Relaxed structures from a DFT study of Mg on Zn's site in ZnO (P63mc)

They can include metastable forms, forms that only their symmetry keeps from distorting, and reference structures, such as a clean host or a free molecule. Many lattices were held, and may come from another functional. Learned potentials proposed many of the starting structures, and made any amorphous part.

A supercell with the defect (1 Mg, 36 O and 35 Zn atoms), relaxed in HSE06:
72
Lattice="1.6177 -8.4059 -5.2115 -1.6177 8.4059 -5.2115 9.7063 0 -5.2115" pbc="T T T"
O 8.087 -0.934 -13.659
Zn 9.704 -1.87 -13.032
Zn 8.085 0.934 -13.032
O 8.086 -4.671 -11.051
O 6.469 -1.867 -11.053
O 9.705 -1.869 -11.052
O 4.852 0.936 -11.05
O 8.089 0.934 -11.052
O 6.471 3.736 -11.052
O 8.09 6.537 -11.052
Zn 6.466 -3.734 -10.429
Zn 9.705 -3.737 -10.426
Zn 1.618 -0.934 -10.425
Zn 4.852 -0.932 -10.426
Zn 8.087 -0.935 -10.426
Zn 3.237 1.869 -10.412
Zn 6.471 1.869 -10.425
Zn 4.853 4.67 -10.426
Zn 8.091 4.669 -10.427
O 8.086 -6.538 -8.447
O 3.237 -3.737 -8.445
O 6.469 -3.738 -8.447
O 9.706 -3.736 -8.446
O 1.616 -0.936 -8.445
O 4.853 -0.934 -8.446
O 8.087 -0.935 -8.446
O -0.001 1.867 -8.445
O 3.236 1.868 -8.431
O 6.473 1.868 -8.445
O 1.618 4.671 -8.446
O 4.853 4.671 -8.446
O 8.089 4.669 -8.447
Zn 6.464 -7.467 -7.818
Zn 1.618 -4.671 -7.821
Zn 4.853 -4.678 -7.819
Zn 8.088 -4.67 -7.821
Zn 3.236 -1.87 -7.819
Zn 6.47 -1.871 -7.821
Zn 9.707 -1.868 -7.821
Zn 1.612 0.929 -7.814
Zn 4.861 0.93 -7.813
Zn 8.093 0.934 -7.821
Zn 0 3.735 -7.82
Zn 3.235 3.743 -7.813
Zn 6.47 3.736 -7.82
Zn 1.616 6.539 -7.821
Zn 4.851 6.54 -7.822
O 3.24 -7.47 -5.837
O 1.618 -4.669 -5.84
O 4.853 -4.673 -5.839
O 3.236 -1.866 -5.839
O 6.471 -1.869 -5.841
O 1.629 0.939 -5.834
O 4.845 0.94 -5.834
O 8.092 0.934 -5.841
O 0.003 3.735 -5.839
O 3.235 3.724 -5.834
O 1.618 6.538 -5.841
Zn 1.62 -6.537 -5.214
Zn 3.236 -3.734 -5.215
Zn 1.613 -0.931 -5.217
Zn 4.857 -0.93 -5.217
Zn 8.09 -0.935 -5.216
Zn 0.002 1.863 -5.218
Mg 3.236 1.867 -5.222
Zn 6.471 1.863 -5.218
Zn 1.623 4.672 -5.216
O 3.235 1.868 -3.257
O 1.617 -0.932 -3.235
O 4.851 -0.931 -3.235
O 0.004 1.867 -3.236
Zn 1.626 0.938 -2.606

A supercell with the defect (1 Mg, 36 O and 35 Zn atoms), relaxed in PBEsol:
72
Lattice="1.6177 -8.4059 -5.2115 -1.6177 8.4059 -5.2115 9.7063 0 -5.2115" pbc="T T T"
O 8.089 -0.934 -13.661
Zn 9.705 -1.871 -13.031
Zn 8.085 0.934 -13.032
O 8.086 -4.673 -11.051
O 6.471 -1.865 -11.055
O 9.704 -1.872 -11.053
O 8.086 0.933 -11.054
O 6.473 3.735 -11.055
O 8.091 6.536 -11.053
O 4.85 0.937 -11.048
Zn 6.466 -3.731 -10.428
Zn 9.705 -3.739 -10.424
Zn 1.618 -0.933 -10.423
Zn 4.853 -0.932 -10.425
Zn 8.089 -0.934 -10.425
Zn 3.236 1.87 -10.406
Zn 6.471 1.869 -10.425
Zn 4.856 4.669 -10.425
Zn 8.091 4.668 -10.425
O 8.084 -6.539 -8.448
O 3.237 -3.737 -8.446
O 6.468 -3.739 -8.448
O 9.706 -3.737 -8.447
O 1.617 -0.937 -8.447
O 4.853 -0.936 -8.448
O 8.088 -0.935 -8.448
O -0.003 1.869 -8.448
O 3.235 1.868 -8.427
O 6.474 1.868 -8.448
O 1.615 4.673 -8.448
O 4.854 4.672 -8.448
O 8.087 4.668 -8.448
Zn 6.462 -7.467 -7.813
Zn 1.618 -4.671 -7.821
Zn 4.852 -4.679 -7.813
Zn 8.088 -4.671 -7.821
Zn 3.236 -1.869 -7.817
Zn 6.471 -1.872 -7.821
Zn 9.707 -1.868 -7.819
Zn 1.607 0.928 -7.814
Zn 4.863 0.928 -7.814
Zn 8.092 0.933 -7.82
Zn 0 3.736 -7.816
Zn 3.234 3.748 -7.814
Zn 6.47 3.735 -7.817
Zn 1.616 6.541 -7.821
Zn 4.852 6.541 -7.821
O 3.24 -7.47 -5.836
O 1.619 -4.669 -5.843
O 4.854 -4.672 -5.836
O 3.236 -1.865 -5.839
O 6.475 -1.871 -5.843
O 1.618 0.933 -5.839
O 4.854 0.933 -5.839
O 8.094 0.933 -5.842
O 0.005 3.735 -5.839
O 3.236 3.736 -5.839
O 1.618 6.542 -5.843
Zn 1.62 -6.535 -5.213
Zn 3.235 -3.733 -5.214
Zn 1.611 -0.933 -5.216
Zn 4.861 -0.933 -5.216
Zn 8.092 -0.935 -5.215
Zn -0.002 1.862 -5.216
Mg 3.235 1.867 -5.225
Zn 6.474 1.86 -5.216
Zn 1.624 4.677 -5.215
O 1.616 -0.93 -3.236
O 4.852 -0.931 -3.236
O 0.003 1.867 -3.236
O 3.234 1.868 -3.25
Zn 1.625 0.938 -2.601

A supercell with the defect (1 Mg, 36 O and 35 Zn atoms), relaxed in RPBE:
72
Lattice="1.6177 -8.4059 -5.2115 -1.6177 8.4059 -5.2115 9.7063 0 -5.2115" pbc="T T T"
O 8.089 -0.934 -13.66
Zn 9.705 -1.87 -13.031
Zn 8.084 0.935 -13.032
O 8.086 -4.672 -11.05
O 6.47 -1.867 -11.054
O 9.706 -1.87 -11.053
O 4.849 0.938 -11.05
O 8.088 0.933 -11.053
O 6.473 3.736 -11.054
O 8.092 6.537 -11.052
Zn 6.463 -3.735 -10.429
Zn 9.705 -3.738 -10.425
Zn 1.619 -0.933 -10.424
Zn 4.853 -0.931 -10.426
Zn 8.089 -0.936 -10.425
Zn 3.236 1.87 -10.404
Zn 6.471 1.869 -10.426
Zn 4.854 4.669 -10.426
Zn 8.092 4.668 -10.426
O 8.084 -6.539 -8.447
O 3.237 -3.737 -8.446
O 6.467 -3.739 -8.448
O 9.706 -3.736 -8.446
O 1.618 -0.936 -8.446
O 4.853 -0.934 -8.447
O 8.087 -0.935 -8.447
O -0.002 1.867 -8.447
O 3.235 1.868 -8.425
O 6.472 1.868 -8.447
O 1.616 4.671 -8.448
O 4.853 4.672 -8.447
O 8.087 4.668 -8.447
Zn 6.458 -7.464 -7.817
Zn 1.618 -4.671 -7.822
Zn 4.852 -4.683 -7.817
Zn 8.087 -4.67 -7.822
Zn 3.237 -1.87 -7.817
Zn 6.47 -1.872 -7.821
Zn 9.708 -1.868 -7.82
Zn 1.609 0.929 -7.81
Zn 4.862 0.93 -7.81
Zn 8.092 0.934 -7.821
Zn 0 3.735 -7.817
Zn 3.234 3.746 -7.81
Zn 6.47 3.736 -7.818
Zn 1.617 6.54 -7.822
Zn 4.851 6.541 -7.822
O 3.241 -7.47 -5.838
O 1.619 -4.669 -5.842
O 4.854 -4.674 -5.839
O 3.237 -1.865 -5.838
O 6.472 -1.869 -5.842
O 1.632 0.941 -5.833
O 4.839 0.943 -5.832
O 8.091 0.933 -5.842
O 0.006 3.733 -5.839
O 3.236 3.718 -5.833
O 1.619 6.539 -5.842
Zn 1.62 -6.537 -5.215
Zn 3.237 -3.734 -5.215
Zn 1.614 -0.93 -5.216
Zn 4.859 -0.928 -5.216
Zn 8.091 -0.935 -5.215
Zn 0.003 1.861 -5.217
Mg 3.235 1.867 -5.226
Zn 6.469 1.861 -5.217
Zn 1.626 4.673 -5.215
O 3.234 1.868 -3.269
O 1.617 -0.93 -3.235
O 4.852 -0.929 -3.235
O 0.003 1.866 -3.236
Zn 1.628 0.94 -2.604

A supercell with the defect (1 Mg, 36 O and 35 Zn atoms), relaxed in r2SCAN:
72
Lattice="1.6177 -8.4059 -5.2115 -1.6177 8.4059 -5.2115 9.7063 0 -5.2115" pbc="T T T"
O 8.089 -0.934 -13.66
Zn 9.705 -1.87 -13.031
Zn 8.084 0.934 -13.032
O 8.087 -4.672 -11.051
O 6.471 -1.867 -11.054
O 9.706 -1.87 -11.053
O 8.087 0.932 -11.053
O 6.472 3.736 -11.053
O 8.092 6.536 -11.053
O 4.85 0.937 -11.05
Zn 6.466 -3.733 -10.428
Zn 9.705 -3.738 -10.424
Zn 1.619 -0.933 -10.425
Zn 4.854 -0.932 -10.426
Zn 8.089 -0.935 -10.425
Zn 3.235 1.87 -10.409
Zn 6.471 1.869 -10.425
Zn 4.854 4.669 -10.425
Zn 8.091 4.668 -10.425
O 8.085 -6.539 -8.448
O 3.236 -3.737 -8.446
O 6.469 -3.738 -8.447
O 9.706 -3.736 -8.446
O 1.617 -0.936 -8.446
O 4.854 -0.936 -8.447
O 8.089 -0.935 -8.447
O -0.003 1.867 -8.446
O 3.235 1.868 -8.43
O 6.472 1.867 -8.447
O 1.616 4.671 -8.447
O 4.853 4.671 -8.447
O 8.088 4.668 -8.447
Zn 6.462 -7.467 -7.816
Zn 1.618 -4.671 -7.819
Zn 4.853 -4.679 -7.816
Zn 8.088 -4.671 -7.821
Zn 3.236 -1.87 -7.818
Zn 6.472 -1.871 -7.82
Zn 9.708 -1.868 -7.82
Zn 1.609 0.929 -7.814
Zn 4.86 0.929 -7.814
Zn 8.091 0.933 -7.821
Zn 0 3.735 -7.817
Zn 3.234 3.746 -7.814
Zn 6.47 3.735 -7.818
Zn 1.617 6.54 -7.822
Zn 4.852 6.54 -7.821
O 3.239 -7.47 -5.837
O 1.618 -4.67 -5.841
O 4.853 -4.672 -5.838
O 3.237 -1.865 -5.839
O 6.473 -1.869 -5.842
O 1.625 0.938 -5.836
O 4.846 0.939 -5.836
O 8.092 0.932 -5.842
O 0.004 3.735 -5.839
O 3.236 3.727 -5.836
O 1.619 6.54 -5.843
Zn 1.619 -6.537 -5.213
Zn 3.236 -3.733 -5.214
Zn 1.613 -0.931 -5.216
Zn 4.86 -0.931 -5.216
Zn 8.092 -0.936 -5.215
Zn 0 1.862 -5.216
Mg 3.235 1.868 -5.224
Zn 6.472 1.862 -5.217
Zn 1.624 4.675 -5.215
O 3.234 1.868 -3.258
O 1.617 -0.93 -3.236
O 4.853 -0.931 -3.236
O 0.002 1.867 -3.236
Zn 1.625 0.939 -2.604
